Relaxed structures: amorphous SiO2/HfO2 with an oxide layer of 50% Ag and 50% W

Each slab has the added oxide between SiO2 below and HfO2 above. Learned potentials melted, quenched and relaxed it. DFT then relaxed only its middle, for up to 12 steps.

A slab (Ag4Hf24O110Si24W4), relaxed in r2SCAN:
166
Lattice="10.5 0 0 0 10.5 0 0 0 30" pbc="T T F"
O 4.976 3.59 5.449
O 7.311 4.863 5.501
O 5.118 6.359 5.509
O 6.064 8.851 5.561
O 5.819 0.955 5.65
O 8.28 0.032 5.782
O 0.345 1.408 5.828
O 8.697 2.614 5.755
O 3.318 1.573 5.927
Si 5.746 4.946 5.965
Si 4.845 2.131 6.201
Si 5.002 7.804 6.239
O 3.46 8.271 6.164
Si 6.719 10.214 6.186
Si 9.296 1.217 6.331
Si 8.514 4.124 6.313
O 9.864 5.05 6.258
Si 1.825 1.175 6.505
O 1.703 10.051 6.511
O 1.164 7.209 6.716
Si 2.095 8.552 6.991
Si 0.31 5.913 7.29
O 5.679 4.941 7.598
O 5.481 2.404 7.711
O 1.847 2.175 7.793
O 7.958 3.794 7.809
O 5.318 7.782 7.839
O 6.62 9.999 7.823
O 9.252 0.925 7.961
O 1.253 4.799 8.023
Si 6.4 3.652 8.282
O 9.771 6.56 8.316
O 2.117 8.838 8.589
Si 1.799 3.466 8.772
Si 5.643 9.071 8.772
O 8.858 8.914 8.99
O 4.357 10.012 9.09
Si 8.899 0.024 9.277
O 3.237 3.904 9.464
Si 9.415 7.498 9.549
Si 2.892 9.712 9.727
O 6.502 3.597 9.853
O 0.911 2.882 10.021
O 7.58 0.522 10.123
O 6.052 8.432 10.208
O 2.379 0.646 10.312
O 8.276 6.69 10.345
O 10.107 0.152 10.358
O 0.175 7.67 10.562
O 2.901 8.635 10.903
Si 1.701 1.925 11.103
Si 3.489 4.255 11.063
O 3.058 5.825 11.233
Si 6.468 3.716 11.453
Si 7.234 0.716 11.722
O 4.97 4.26 11.729
O 2.74 2.985 11.791
Si 3.074 7.34 11.843
Si 5.943 8.433 11.839
Si 8.11 6.338 11.912
Si 10.111 0.183 11.988
O 6.647 2.199 12.007
O 7.578 4.801 11.956
Si 0.223 7.696 12.198
O 6.235 10.007 12.218
O 0.742 1.325 12.283
O 4.566 7.724 12.428
O 8.652 0.632 12.512
O 7.06 7.442 12.477
O 10.426 9.237 12.63
O 9.545 6.643 12.661
O 1.711 7.34 12.745
Ag 10.24 3.087 14.397
O 1.521 4.438 14.379
Ag 4.955 5.85 14.355
O 6.757 4.515 14.483
O 9.347 1.436 15.536
O 4.076 7.48 15.558
O 3.897 4.253 15.855
O 9.185 4.713 15.874
W 2.133 4.427 16.026
W 7.426 4.525 16.103
Ag 4.424 2.187 16.843
O 1.499 2.927 16.809
O 6.832 2.952 16.817
O 1.553 5.976 16.791
O 6.78 6.048 16.831
Ag 9.639 6.852 16.807
O 3.006 9.731 16.911
O 8.263 9.692 16.901
O 0.429 9.975 16.905
W 9.463 0.495 16.998
W 4.189 8.408 17.025
O 5.675 9.408 16.974
O 8.065 1.077 18.449
O 10.464 1.338 18.5
O 5.119 7.476 18.492
O 2.757 7.881 18.464
O 5.481 1.086 18.646
O 2.764 4.463 18.623
O 8.019 4.488 18.601
O 0.189 7.867 18.647
O 2.563 1.016 18.723
Hf 1.616 9.664 18.67
Hf 6.879 9.826 18.681
O 5.502 4.423 18.775
O 0.249 4.502 18.769
O 7.752 7.946 18.759
Hf 1.552 2.792 18.969
Hf 6.78 2.787 18.975
Hf 1.513 6.155 18.964
Hf 6.784 6.152 18.977
Hf 4.109 0.954 20.16
Hf 9.411 1.025 20.24
Hf 4.13 4.456 20.207
Hf 9.384 4.49 20.204
Hf 4.128 7.908 20.24
Hf 9.337 7.991 20.166
O 3.048 9.64 20.26
O 8.301 9.819 20.274
O 3.036 2.727 20.441
O 8.249 2.719 20.425
O 2.977 6.224 20.433
O 8.279 6.208 20.442
O 5.593 9.616 20.421
O 0.348 9.822 20.448
O 0.323 2.687 20.659
O 5.55 2.688 20.662
O 0.291 6.244 20.654
O 5.558 6.246 20.669
O 4.436 0.971 22.3
O 9.687 0.966 22.3
O 4.439 4.463 22.295
O 9.686 4.468 22.295
O 4.436 7.98 22.293
O 9.685 7.979 22.291
O 1.712 0.969 22.499
O 6.962 0.965 22.489
O 1.709 4.466 22.492
O 6.96 4.462 22.496
O 1.709 7.97 22.489
O 6.959 7.965 22.492
Hf 0.595 2.715 22.787
Hf 5.844 2.712 22.786
Hf 0.597 6.219 22.779
Hf 5.849 6.214 22.782
Hf 0.593 9.719 22.784
Hf 5.843 9.716 22.781
Hf 3.18 0.967 23.886
Hf 8.427 0.963 23.882
Hf 3.181 4.466 23.878
Hf 8.432 4.462 23.881
Hf 3.18 7.97 23.876
Hf 8.432 7.967 23.878
O 4.473 6.219 24.248
O 9.723 6.22 24.248
O 2.031 2.72 24.313
O 4.471 2.717 24.259
O 7.279 2.711 24.311
O 9.719 2.718 24.255
O 2.034 6.218 24.301
O 7.285 6.214 24.307
O 2.027 9.716 24.31
O 4.47 9.719 24.255
O 7.276 9.716 24.307
O 9.719 9.715 24.256

A slab (Ag4Hf24O110Si24W4), relaxed in r2SCAN:
166
Lattice="10.5 0 0 0 10.5 0 0 0 31" pbc="T T F"
O 4.485 0.013 5.424
O 4.401 7.62 5.487
O 4.502 2.638 5.971
Si 3.951 9.093 6.023
O 2.312 8.982 6.064
O 3.802 5.15 6.166
Si 5.057 1.201 6.421
O 6.688 1.162 6.586
O 2.048 3.235 6.799
Si 3.596 3.694 6.815
Si 4.222 6.594 6.768
O 0.42 6.954 7.201
Si 1.615 8.083 7.274
O 10.227 4.294 7.424
O 8.996 0.065 7.473
O 5.656 6.439 7.51
O 4.698 9.013 7.487
O 8.428 6.353 7.7
O 2.917 7.122 7.682
Si 7.608 0.792 7.902
O 4.47 0.941 7.938
Si 0.862 3.185 7.899
Si 9.959 5.845 7.94
O 0.477 1.61 8.082
O 0.916 9.347 8.075
Si 10.395 0.1 8.335
O 4.059 3.789 8.362
Si 6.963 6.134 8.402
Si 5.059 10.08 8.635
O 6.933 4.547 8.693
O 8.03 2.126 8.774
O 6.671 10.283 8.801
O 1.39 3.783 9.325
Si 7.212 3.254 9.544
O 9.816 5.796 9.61
Si 4.469 3.321 9.802
O 7.225 6.859 9.831
O 10.119 0.063 9.938
O 5.843 2.503 9.88
O 4.381 9.747 10.053
O 3.471 2.188 10.329
O 9.454 8.145 10.396
Si 8.741 6.718 10.487
O 4.553 4.615 10.806
O 7.802 3.847 10.895
Si 1.084 3.645 10.957
Si 10.188 9.402 11.067
O 10.124 3.047 11.205
O 1.232 9.099 11.459
O 1.381 5.122 11.566
Si 4.472 9.801 11.679
Si 3.349 2.067 11.934
Si 8.72 3.076 11.973
O 8.474 6.308 12.037
O 1.872 2.683 12.073
O 6.004 9.913 12.117
O 3.617 0.546 12.33
O 8.081 1.657 12.251
O 3.649 8.553 12.319
Si 4.741 4.553 12.433
O 9.379 9.746 12.402
O 4.447 2.964 12.766
Si 2.077 8.62 12.753
O 6.172 5.095 12.929
Si 1.934 5.586 13.015
Hf 7.676 10.423 13.011
O 3.549 5.394 13.145
Si 7.765 5.402 13.199
O 1.616 7.143 13.213
O 8.622 4.015 13.283
O 1.825 9.596 14.027
O 1.155 4.749 14.181
O 7.231 8.697 14.339
O 7.918 6.065 14.653
O 7.464 0.651 14.915
O 10.023 8.675 15.059
Ag 3.472 1.417 15.409
Si 0.887 9.46 15.363
W 6.808 9.674 15.79
O 0.626 0.447 15.948
Hf 8.793 7.327 15.886
O 5.113 10.27 15.898
W 1.105 4.559 16.049
Ag 4.334 6.81 16.027
O 1.967 3.009 16.167
O 10.444 6.28 16.176
O 5.045 2.948 16.258
O 2.474 5.831 16.264
O 10.021 3.552 16.415
O 6.133 7.865 16.548
O 1.74 8.657 16.505
Ag 7.895 4.24 16.791
O 8.213 9.291 16.909
Hf 0.221 1.806 17.297
Ag 3.77 9.834 17.438
Hf 1.316 7.082 17.634
O 8.284 6.544 17.755
W 5.083 3.249 17.965
O 5.683 5.125 17.998
O 0.954 5.005 18.077
O 9.304 0.96 18.409
O 3.428 3.904 18.411
Hf 6.393 6.989 18.375
O 6.876 2.73 18.471
O 4.536 1.636 18.73
O 1.553 1.802 18.663
O 10.248 7.804 18.753
Hf 9.145 9.563 19.093
O 2.581 6.783 19.171
O 7.277 8.936 19.309
O 2.743 9.83 19.275
O 8.821 4.109 19.404
Hf 2.206 4.777 19.746
Hf 9.246 6.077 19.756
O 5.064 7.73 19.818
Hf 2.913 1.251 20.006
W 7.928 2.63 20.111
O 7.224 6.153 20.086
Hf 3.071 8.309 20.529
O 6.921 1.025 20.643
O 0.416 5.294 20.68
O 4.005 4.872 20.906
O 9.568 9.643 20.939
O 9.434 2.107 21.001
O 1.934 3.071 20.966
Hf 6.23 9.576 20.972
O 6.922 3.481 21.271
Hf 5.529 6.212 21.275
O 1.386 7.951 21.356
O 4.293 2.006 21.54
O 4.262 9.85 21.537
O 1.787 0.454 21.556
O 9.305 6.907 21.742
O 6.651 7.982 21.986
O 3.984 7.233 22.195
Hf 0.499 1.925 22.312
Hf 3.289 3.63 22.547
Hf 0.089 8.922 22.618
Hf 5.96 1.895 22.694
Hf 0.202 5.551 22.76
O 6.58 5.632 22.836
O 6.76 10.376 22.895
O 2.216 5.246 23.039
Hf 3.119 0.155 23.274
O 10.309 3.58 23.321
O 10.268 0.412 23.417
O 2.367 2.083 23.447
Hf 7.981 7.198 23.356
O 5.001 3.707 23.549
O 7.789 2.287 23.612
O 1.834 9.21 23.578
O 0.747 7.121 23.826
Hf 2.838 7.279 23.83
O 8.924 8.878 23.973
O 4.835 0.898 24.098
O 9.045 5.62 24.062
Hf 8.557 0.536 24.532
O 3.955 9.012 24.53
Hf 5.875 9.463 24.512
Hf 5.643 5.42 24.572
Hf 8.681 3.663 24.747
O 6.441 7.491 24.682
O 3.888 6.152 25.074
O 7.027 4.422 25.546
O 9.28 2.007 25.651
O 7.115 10.344 25.702

A slab (Ag4Hf24O110Si24W4), relaxed in r2SCAN:
166
Lattice="10.5 0 0 0 10.5 0 0 0 30" pbc="T T F"
O 0.985 2.749 5.375
O 1.237 5.369 5.502
O 4.037 5.784 5.573
O 2.121 0.061 5.749
O 2.299 7.861 5.727
O 10.129 0.573 5.75
O 9.185 4.072 5.958
Si 1.067 1.28 6.085
O 7.373 2.01 6.137
Si 0.334 4.105 6.072
O 6.572 4.59 6.061
Si 2.515 6.272 6.05
O 6.233 7.219 6.121
O 8.583 8.67 6.055
Si 5.492 5.781 6.387
Si 7.741 3.559 6.589
Si 1.964 9.177 6.624
O 6.373 9.893 6.594
Si 9.562 9.841 6.663
Si 7.108 8.425 6.753
Si 7.122 0.737 7.152
O 0.416 9.106 7.174
O 8.574 0.166 7.679
O 1.441 1.63 7.653
O 0.587 4.054 7.673
O 2.531 6.176 7.668
O 5.068 5.57 7.947
O 2.905 9.26 7.95
O 7.752 3.458 8.245
O 3.155 3.699 8.218
O 7.347 8.009 8.313
O 6.284 1.317 8.409
Si 1.657 3.068 8.39
Si 3.575 5.255 8.502
Si 6.982 2.45 9.351
Si 2.641 9.127 9.543
Si 7.76 8.357 9.828
Ag 9.61 3.519 9.88
O 9.348 8.7 9.865
O 1.477 2.985 9.988
O 5.832 3.404 10.045
O 3.39 5.657 10.026
O 1.392 8.154 9.956
O 2.41 0.117 10.161
O 3.937 8.525 10.329
O 7.991 1.914 10.428
O 9.972 6.276 10.63
O 7.495 6.999 10.678
Si 10.484 7.859 10.664
O 6.95 9.493 10.656
O 7.768 4.591 11.408
Si 8.54 5.999 11.413
Si 6.232 4.062 11.466
Si 3.605 5.48 11.609
Si 2.865 0.548 11.659
O 4.356 1.223 11.656
Si 1.482 3.187 11.655
O 5.18 5.206 11.882
Si 3.911 8.375 11.964
O 0.062 3.68 12.086
O 2.711 4.218 12.076
O 1.875 1.682 12.231
O 3.292 6.913 12.33
O 10.456 8.275 12.251
Si 6.726 9.431 12.273
Ag 8.901 2.167 12.55
O 2.997 9.638 12.506
O 5.406 8.524 12.56
O 6.174 2.958 12.652
Si 5.404 1.56 12.833
O 6.499 0.402 12.914
O 8.745 6.404 12.957
O 8.032 8.915 13.054
Si 9.268 7.902 13.324
O 4.591 1.747 14.252
O 9.545 2.559 14.808
O 9.667 7.87 14.865
O 2.303 3.318 15.133
W 3.941 2.984 15.474
O 4.844 4.526 15.645
O 6.225 10.055 15.912
O 10.147 4.937 16.328
W 9.636 3.216 16.398
O 7.638 5.721 16.36
Hf 9.291 6.881 16.532
O 5.143 7.376 16.5
Ag 1.86 0.506 16.832
Ag 8.32 0.04 16.918
W 5.272 9.112 17.021
O 3.651 9.757 17.011
O 4.006 2.272 17.085
O 7.972 2.869 17.056
Hf 5.927 5.588 17.092
O 0.445 2.255 17.255
O 0.453 7.861 17.387
O 8.12 8.255 17.378
O 5.751 4.062 18.565
O 6.015 9.272 18.701
O 8.989 1.093 18.869
O 9.443 6.462 18.902
O 6.253 6.557 18.879
O 9.505 3.689 19.045
O 2.409 3.86 18.981
O 2.114 6.519 18.966
O 2.476 1.34 19.084
O 5.88 1.485 19.053
W 0.7 7.656 19.15
Hf 4.147 2.676 19.211
Hf 7.593 2.667 19.152
Hf 7.747 7.955 19.346
Hf 0.795 2.692 19.355
O 1.625 9.131 19.587
O 9.664 8.825 19.748
Hf 5.812 0.05 20.517
Hf 9.389 5.173 20.527
Hf 2.512 5.29 20.543
Hf 5.834 5.403 20.508
Hf 2.606 0.048 20.607
Hf 9.209 0.12 20.558
O 7.542 4.16 20.556
O 4.192 9.458 20.633
O 4.241 4.094 20.668
O 7.491 9.435 20.732
O 0.704 4.131 20.834
O 0.554 1.23 20.888
O 0.555 6.714 20.942
O 4.157 1.492 20.998
O 7.646 1.491 20.997
O 4.137 6.55 21.02
O 7.705 6.654 21
O 9.385 0.273 22.646
O 2.375 0.27 22.653
O 5.884 0.273 22.651
O 2.373 5.522 22.655
O 5.882 5.527 22.651
O 9.379 5.526 22.657
O 5.88 2.798 22.843
O 9.378 2.8 22.845
O 2.387 8.047 22.85
O 5.887 8.05 22.841
O 9.39 8.048 22.849
O 2.377 2.794 22.853
Hf 0.626 1.68 23.136
Hf 4.13 1.682 23.138
Hf 7.632 1.682 23.132
Hf 0.636 6.93 23.143
Hf 4.136 6.933 23.136
Hf 7.636 6.933 23.137
Hf 2.378 4.265 24.238
Hf 5.881 4.267 24.232
Hf 9.379 4.266 24.238
Hf 2.388 9.516 24.238
Hf 5.889 9.515 24.233
Hf 9.389 9.518 24.234
O 0.631 0.305 24.608
O 4.133 0.307 24.606
O 7.641 0.307 24.602
O 0.63 5.555 24.615
O 4.129 5.557 24.604
O 7.627 5.559 24.61
O 0.624 3.114 24.665
O 4.132 3.118 24.663
O 7.628 3.116 24.661
O 0.641 8.363 24.67
O 4.143 8.366 24.665
O 7.636 8.366 24.663

A slab (Ag4Hf24O110Si24W4), relaxed in r2SCAN:
166
Lattice="10.5 0 0 0 10.5 0 0 0 30" pbc="T T F"
O 5.09 1.649 5.425
O 2.459 2.173 5.441
O 3.092 10.142 5.408
O 7.808 2.2 5.69
O 2.63 7.328 5.715
Si 3.602 1.123 5.91
O 10.441 2.784 6.005
O 6.095 4.151 5.952
Si 6.279 2.517 6.142
O 2.141 4.635 6.098
O 9.418 0.23 6.168
O 0.182 6.115 6.16
Si 1.507 3.139 6.337
Si 3.26 8.761 6.258
Si 9.194 1.832 6.466
Si 1.749 6.162 6.491
O 4.846 8.746 6.481
O 8.343 5.433 6.597
O 9.32 8.074 6.725
Si 6.777 5.261 6.942
O 6.265 6.781 6.897
O 7.219 9.412 7.02
Si 9.443 6.507 7.096
Si 8.832 9.543 7.121
Si 6.088 8.315 7.388
O 3.617 1.126 7.541
O 6.202 2.205 7.741
O 2.619 8.9 7.736
O 1.699 2.822 7.932
O 8.988 1.961 8.091
O 1.749 6.509 8.098
O 6.53 4.688 8.442
Si 3.077 2.262 8.568
O 9.324 9.931 8.62
O 4.138 3.494 8.668
O 9.465 6.393 8.728
Si 5.746 3.326 8.819
Si 2.61 7.685 8.81
O 5.972 8.357 9.02
O 3.969 6.852 9.124
Si 9.191 0.896 9.293
O 2.971 1.604 10.029
O 0.03 1.251 10.134
Si 5.181 7.398 10.072
O 2.011 8.434 10.066
O 6.084 2.851 10.302
Si 9.314 6.611 10.337
O 7.984 0.834 10.366
O 5.989 6.115 10.58
O 8.488 7.924 10.834
O 8.489 5.359 11.024
O 0.276 6.861 11.065
Si 1.139 8.205 11.389
O 4.688 8.164 11.411
Si 3.138 1.406 11.622
Si 0.306 0.779 11.658
Si 7.014 5.624 11.729
O 0.468 9.653 11.669
Si 5.849 2.836 11.895
O 3.561 10.388 11.946
Si 7.928 0.671 11.982
O 1.613 1.566 12.214
O 4.275 2.449 12.188
O 6.359 4.298 12.417
O 7.535 9.669 12.422
O 9.445 1.037 12.536
O 6.806 1.694 12.539
O 2.284 7.999 12.549
Si 8.147 8.162 12.459
Si 3.726 8.88 12.502
O 7.196 6.854 12.785
O 9.521 8.036 13.31
O 4.207 8.884 14.03
Ag 2.318 6.222 14.378
Ag 0.108 9.564 14.394
Ag 10.009 6.389 14.469
O 2.099 10.4 14.724
O 7.379 8.607 14.823
O 4.07 5.307 15.382
O 0.306 4.713 15.487
W 3.224 9.428 15.688
O 2.364 7.94 16.011
W 6.817 8.688 16.438
O 5.099 9.285 16.364
O 6.012 3.665 16.687
W 4.498 4.454 16.858
Ag 0.113 8.184 16.917
O 7 7.02 17.086
O 3.247 3.179 17.246
W 10.446 4.858 17.238
O 7.898 9.899 17.213
O 2.973 10.327 17.267
O 8.988 3.714 17.491
O 9.359 6.258 17.542
O 1.467 5.915 17.745
O 4.468 5.483 18.4
O 0.644 3.748 18.633
O 9.27 1.257 19.01
O 6.735 1.381 19.044
O 1.352 8.358 18.992
O 9.163 8.439 19.04
O 1.632 1.226 19.143
Hf 8.074 2.979 19.145
Hf 7.889 6.765 19.056
O 3.902 8.303 19.068
O 6.634 8.476 19.105
Hf 2.534 3.022 19.152
O 7.066 4.846 19.163
Hf 2.641 9.928 19.245
Hf 2.709 6.66 19.265
Hf 8.034 10.142 19.363
O 4.386 3.026 20.039
O 2.393 4.819 19.992
O 9.557 6.286 20.286
O 4.226 10.383 20.419
Hf 5.508 4.905 20.495
Hf 0.105 1.315 20.559
Hf 5.528 1.416 20.626
O 9.457 3.243 20.591
Hf 0.393 4.777 20.62
Hf 0.031 8.302 20.57
Hf 5.305 8.355 20.565
O 4.291 6.529 20.761
O 9.451 10.088 20.887
O 6.782 6.666 20.953
O 1.454 6.758 21.028
O 1.467 9.995 21.015
O 1.464 2.9 21.082
O 6.732 3.119 21.066
O 6.73 10.136 21.056
O 0.332 1.347 22.689
O 5.581 1.342 22.701
O 0.327 4.843 22.689
O 5.577 4.837 22.703
O 0.329 8.345 22.691
O 5.578 8.333 22.702
O 2.861 1.342 22.885
O 8.109 1.34 22.894
O 2.857 4.846 22.887
O 8.104 4.837 22.902
O 2.858 8.345 22.887
O 8.107 8.339 22.897
Hf 1.743 3.093 23.168
Hf 6.992 3.087 23.189
Hf 1.742 6.594 23.171
Hf 6.992 6.588 23.189
Hf 1.744 10.094 23.171
Hf 6.996 10.089 23.184
Hf 4.327 1.34 24.281
Hf 9.584 1.341 24.28
Hf 4.325 4.841 24.283
Hf 9.584 4.838 24.281
Hf 4.326 8.341 24.283
Hf 9.582 8.34 24.281
O 0.38 3.094 24.646
O 0.378 6.592 24.647
O 0.378 10.096 24.645
O 3.18 3.093 24.698
O 5.622 3.088 24.661
O 8.437 3.087 24.714
O 3.18 6.595 24.702
O 5.623 6.586 24.661
O 8.438 6.592 24.711
O 3.179 10.092 24.705
O 5.622 10.09 24.652
O 8.436 10.092 24.711

A slab (Ag4Hf24O110Si24W4), relaxed in r2SCAN:
166
Lattice="10.5 0 0 0 10.5 0 0 0 30" pbc="T T F"
O 4.387 8.602 5.363
O 2.157 7.042 5.503
O 7.006 9.18 5.528
O 1.742 9.541 5.581
O 4.971 0.527 5.774
O 9.665 8.575 5.791
Si 2.89 8.423 5.939
Si 5.517 9.542 6.08
O 5.868 2.868 6.218
O 2.182 4.626 6.243
O 10.315 5.756 6.183
O 10.125 0.453 6.311
O 7.888 6.806 6.287
O 8.047 4.34 6.388
Si 8.16 8.385 6.362
Si 0.329 9.527 6.401
O 3.144 2.26 6.526
Si 1.388 6 6.481
Si 4.702 1.822 6.685
O 0.4 2.81 6.702
Si 8.85 5.644 6.852
Si 1.938 3.24 7.006
Si 7.188 3.207 7.11
Si 9.874 1.693 7.283
O 8.286 2.009 7.265
O 3.113 8.473 7.556
O 5.635 9.435 7.693
O 0.643 9.047 7.939
O 1.496 6.551 8.012
O 8.072 8.752 7.956
O 4.987 1.571 8.277
O 8.966 5.626 8.475
Si 1.843 8.073 8.48
O 1.97 3.516 8.591
O 6.578 3.609 8.579
O 10.328 1.296 8.768
Si 6.776 9.222 8.82
Si 5.471 2.704 9.351
O 7.283 -0.001 9.694
O 4.145 3.397 9.918
O 6.043 8.265 9.915
Si 2.555 3.124 10.025
Si 9.23 5.816 10.039
O 2.223 8.198 10.017
Si 0.382 1.159 10.295
O 1.977 1.632 10.342
O 0.316 5.966 10.367
O 8.472 7.117 10.623
O 6.128 2.111 10.686
O 8.723 4.591 10.981
O 0.115 10.253 11.003
Si 6.787 0.716 11.06
O 10.031 2.251 11.156
O 2.112 4.143 11.174
Si 5.662 8.575 11.456
Si 1.191 5.376 11.593
Si 2.536 8.07 11.596
O 5.62 10.221 11.687
O 4.161 8.119 11.817
O 2.184 6.554 12.127
O 7.891 0.958 12.17
Si 8.34 7.464 12.227
O 6.804 8.003 12.433
O 1.755 9.169 12.436
Si 9.243 1.805 12.505
Si 9.117 4.666 12.576
O 9.459 8.543 12.571
Si 0.155 9.719 12.687
O 0.22 4.891 12.777
O 8.459 6.071 13.083
O 8.795 3.211 13.23
O 10.168 0.734 13.259
Ag 4.427 0.258 13.491
Ag 4.002 6.054 13.626
O 0.491 9.37 14.476
O 5.855 5.598 14.605
O 3.428 7.727 15.175
O 3.817 0.964 15.353
O 6.584 1.559 15.777
O 3.159 5.185 16.212
O 8.292 5.721 16.182
O 0.853 6.777 16.225
W 0.405 9.722 16.221
O 0.096 0.92 16.304
W 6.451 5.611 16.251
W 5.143 0.94 16.544
W 2.676 6.82 16.465
Ag 8.56 1.536 16.83
O 9.51 8.78 16.923
O 5.546 9.749 16.948
O 5.944 4.072 16.988
O 1.958 9.267 16.986
O 5.785 6.986 17.126
Hf 9.653 6.61 17.363
O 4.74 1.838 18.074
O 3.21 7.27 18.184
Ag 2.135 3.593 18.321
O 10.288 5.21 18.62
O 8.097 7.354 18.604
O 7.56 2.29 18.808
O 0.215 2.48 18.808
O 0.379 7.637 18.863
Hf 5.777 8.892 18.86
O 7.506 9.986 18.927
O 4.045 4.619 18.954
O 7.455 4.823 19.003
O 0.413 10.171 18.99
Hf 5.764 3.611 19.086
O 3.954 9.812 19.052
Hf 2.111 8.894 19.19
Hf 9.139 3.527 19.355
Hf 9.256 8.918 19.373
O 5.645 7.294 20.043
O 2.399 2.022 20.249
Hf 3.969 0.89 20.427
Hf 7.435 0.969 20.432
Hf 0.552 1.177 20.379
Hf 3.851 5.99 20.36
Hf 0.476 6.215 20.45
Hf 7.48 6.263 20.395
O 5.625 2.119 20.527
O 2.273 7.409 20.54
O 9.179 2.155 20.817
O 9.218 7.453 20.816
O 5.79 10.047 20.802
O 2.089 4.945 20.872
O 5.716 4.888 20.879
O 9.242 4.888 20.911
O 2.169 10.108 20.883
O 9.141 10.179 20.916
O 0.449 0.78 22.53
O 3.948 0.774 22.53
O 7.443 0.778 22.533
O 0.441 6.029 22.534
O 3.941 6.029 22.535
O 7.443 6.026 22.534
O 0.442 3.503 22.728
O 3.944 3.501 22.721
O 7.44 3.5 22.725
O 3.942 8.75 22.731
O 7.446 8.748 22.722
O 0.438 8.752 22.729
Hf 2.193 4.618 23.014
Hf 5.691 4.62 23.016
Hf 9.19 4.618 23.016
Hf 2.191 9.866 23.013
Hf 5.695 9.866 23.015
Hf 9.192 9.868 23.013
Hf 0.444 2.031 24.114
Hf 3.945 2.03 24.112
Hf 7.441 2.033 24.116
Hf 0.437 7.28 24.119
Hf 3.939 7.28 24.121
Hf 7.442 7.282 24.118
O 2.196 0.735 24.485
O 5.696 0.737 24.487
O 9.196 0.741 24.482
O 2.196 3.176 24.537
O 5.69 3.181 24.544
O 9.19 3.181 24.543
O 2.19 5.984 24.49
O 5.689 5.988 24.491
O 9.19 5.988 24.489
O 2.186 8.427 24.543
O 5.695 8.429 24.542
O 9.188 8.432 24.549
